Relaxed point defects in Rb3InSb2 (Ibam)

Each is one defect in a periodic cell, named by the atoms that it adds and removes. Nearby atoms may have rearranged, and its site needn't be the most stable one. Unless it was free, the lattice is the bulk crystal's, which may come from another functional.

One interstitial H atom (HIn8Rb24Sb16, charge +1), relaxed in HSE06:
49
Lattice="8.6174 0 -7.5294 8.6174 0 7.5294 0 -15.7092 0" pbc="T T T"
In 8.434 -7.861 -5.611
Rb 8.62 -0.027 -5.642
Sb 10.241 -9.28 -3.904
Sb 5.933 -14.207 -3.78
Rb 11.177 -12.938 -3.776
Sb 6.96 -6.291 -3.756
Rb 6.089 -2.706 -3.773
Sb 11.323 -1.528 -3.767
Rb 6.896 -10.71 -3.723
Rb 10.368 -5.062 -3.696
In 4.324 -15.704 -1.888
Rb 8.633 -15.687 -1.896
Rb 4.341 -7.909 -1.915
Rb 12.918 -7.914 -1.934
In 8.631 -7.845 -1.912
In 12.926 0.001 -1.886
H 0.857 -4.899 -0.484
Sb 2.704 -14.216 0.01
Sb 11.318 -14.186 -0.004
Rb 6.074 -12.968 -0.002
Rb 14.7 -12.99 0.002
Rb 1.697 -10.753 0.022
Rb 10.388 -10.65 0.015
Sb 15.585 -9.388 -0.015
Sb 7.023 -9.338 -0.01
Sb 1.616 -6.374 -0.011
Sb 10.277 -6.365 -0.038
Rb 15.284 -5.102 -0.039
Rb 6.932 -5.019 -0.033
Rb 2.59 -2.66 0.023
Rb 11.144 -2.727 -0.016
Sb 5.944 -1.507 -0.004
Sb 14.538 -1.527 -0.008
Rb 12.91 -7.884 1.873
In 8.657 -7.843 1.868
Rb 4.407 -7.697 1.862
In 4.331 0 1.895
Rb 8.629 -0.003 1.887
In 12.922 -0.011 1.875
Rb 6.857 -10.689 3.654
Rb 10.455 -5.071 3.691
Sb 5.934 -14.193 3.768
Rb 11.163 -12.991 3.758
Sb 10.238 -9.401 3.764
Sb 7.065 -6.316 3.785
Rb 6.103 -2.728 3.774
Sb 11.309 -1.51 3.775
Rb 8.618 -15.701 5.645
In 8.552 -7.964 5.574

One interstitial H atom (HIn8Rb24Sb16, charge -1), relaxed in HSE06:
49
Lattice="8.6174 0 -7.5294 8.6174 0 7.5294 0 -15.7092 0" pbc="T T T"
In 8.615 -7.91 -5.645
Rb 8.62 -0.17 -5.647
Sb 6.001 -14.339 -3.781
Rb 11.104 -12.979 -3.795
Sb 10.216 -9.416 -3.754
Sb 7 -6.364 -3.763
Rb 10.386 -5.107 -3.756
Rb 6.061 -2.785 -3.76
Sb 11.324 -1.541 -3.738
Rb 6.713 -10.647 -3.612
In 12.93 -15.696 -1.882
H 4.306 -10.965 -1.878
Rb 4.312 -8.146 -1.887
In 8.644 -7.854 -1.874
Rb 12.922 -7.9 -1.889
In 4.31 -0.052 -1.881
Rb 8.635 -15.701 -1.826
Rb 5.774 -12.668 -0.231
Rb 1.892 -10.651 -0.154
Rb 6.813 -5.147 -0.053
Sb 2.622 -14.337 0.018
Sb 11.356 -14.166 0.013
Rb 14.759 -12.977 0.033
Sb 15.641 -9.419 -0.013
Sb 1.615 -6.37 0.001
Sb 10.252 -6.258 -0.042
Rb 15.472 -5.11 -0.009
Rb 2.552 -2.783 -0.002
Rb 11.131 -2.74 0.001
Sb 5.942 -1.558 0.014
Sb 14.533 -1.541 -0.026
Rb 10.363 -10.613 0.079
Sb 7.045 -9.265 0.084
Rb 8.616 -15.559 1.879
Rb 4.293 -7.826 1.892
Rb 12.936 -7.817 1.884
In 8.617 -7.742 1.883
In 4.319 -0.027 1.88
In 12.92 -0.026 1.884
Sb 5.882 -14.164 3.748
Rb 6.865 -10.612 3.687
Sb 10.185 -9.271 3.681
Sb 6.969 -6.266 3.799
Rb 10.423 -5.144 3.819
Rb 6.098 -2.741 3.765
Sb 11.303 -1.562 3.751
Rb 11.465 -12.669 3.996
Rb 8.599 -15.704 5.605
In 8.587 -7.852 5.633

One interstitial H atom (HIn8Rb24Sb16, atomic moments summing to 0.4 μB), loosely relaxed in HSE06:
49
Lattice="8.6174 0 -7.5294 8.6174 0 7.5294 0 -15.7092 0" pbc="T T T"
In 8.46 -7.904 -5.638
Rb 8.62 -0.028 -5.646
Sb 5.932 -14.201 -3.775
Rb 11.189 -12.914 -3.786
Sb 10.235 -9.296 -3.85
Rb 6.074 -2.763 -3.779
Sb 11.319 -1.517 -3.76
Rb 6.858 -10.665 -3.706
Sb 6.971 -6.332 -3.746
Rb 10.366 -5.083 -3.713
Rb 8.632 -15.678 -1.889
Rb 4.323 -7.899 -1.891
In 8.629 -7.857 -1.877
Rb 12.92 -7.865 -1.927
In 4.317 0.002 -1.888
In 12.93 -0.001 -1.882
H 0.99 -4.913 -0.861
Rb 15.412 -5.118 -0.062
Sb 2.698 -14.206 0.006
Sb 11.321 -14.189 0
Rb 6.069 -12.952 0.014
Rb 14.701 -12.97 0.016
Rb 1.684 -10.681 -0.04
Rb 10.408 -10.622 0.015
Sb 7.023 -9.392 0.011
Sb 15.543 -9.431 -0.004
Sb 10.259 -6.342 0.002
Rb 6.916 -5.046 -0.017
Rb 11.155 -2.763 0.007
Sb 5.945 -1.497 -0.005
Sb 14.538 -1.536 -0.003
Sb 1.648 -6.29 0.081
Rb 2.588 -2.719 0.054
Rb 4.369 -7.748 1.848
In 4.322 -15.707 1.893
In 8.634 -7.852 1.885
Rb 12.91 -7.862 1.883
Rb 8.63 -0.005 1.885
In 12.929 -0.013 1.88
Rb 11.17 -12.958 3.745
Rb 6.844 -10.647 3.721
Sb 7.003 -6.285 3.712
Sb 5.936 -14.196 3.769
Sb 10.24 -9.397 3.751
Rb 10.404 -5.095 3.771
Rb 6.084 -2.755 3.76
Sb 11.318 -1.52 3.768
In 8.549 -7.895 5.607
Rb 8.625 -0.024 5.652
